Relaxed structures: GaSb/AlSb on InAs(110)

Each layer is strained to the substrate's lattice, and an alloy is one quasirandom cell.

A superlattice of the two layers (Al8Ga8Sb16), relaxed in r2SCAN:
32
Lattice="4.3034 0 0 0 6.086 0 0 0 34.901" pbc="T T T"
Ga 0 0.008 1.081
Sb 2.152 4.569 1.08
Sb 0 1.526 3.243
Ga 2.152 3.053 3.245
Ga 0 0.008 5.408
Sb 2.152 4.566 5.41
Sb 0 1.522 7.575
Ga 2.152 3.05 7.575
Ga 0 0.006 9.741
Sb 2.152 4.564 9.742
Sb 0 1.521 11.907
Ga 2.152 3.049 11.909
Ga 0 0.007 14.073
Sb 2.152 4.567 14.075
Sb 0 1.523 16.239
Ga 2.152 3.049 16.238
Al 0 0.004 18.422
Sb 2.152 4.548 18.42
Sb 0 1.505 20.621
Al 2.152 3.048 20.618
Al 0 0.006 22.817
Sb 2.152 4.55 22.815
Sb 0 1.508 25.013
Al 2.152 3.05 25.012
Al 0 0.007 27.209
Sb 2.152 4.551 27.208
Sb 0 1.508 29.406
Al 2.152 3.049 29.404
Al 0 0.005 31.603
Sb 2.152 4.549 31.6
Sb 0 1.507 33.8
Al 2.152 3.049 33.798
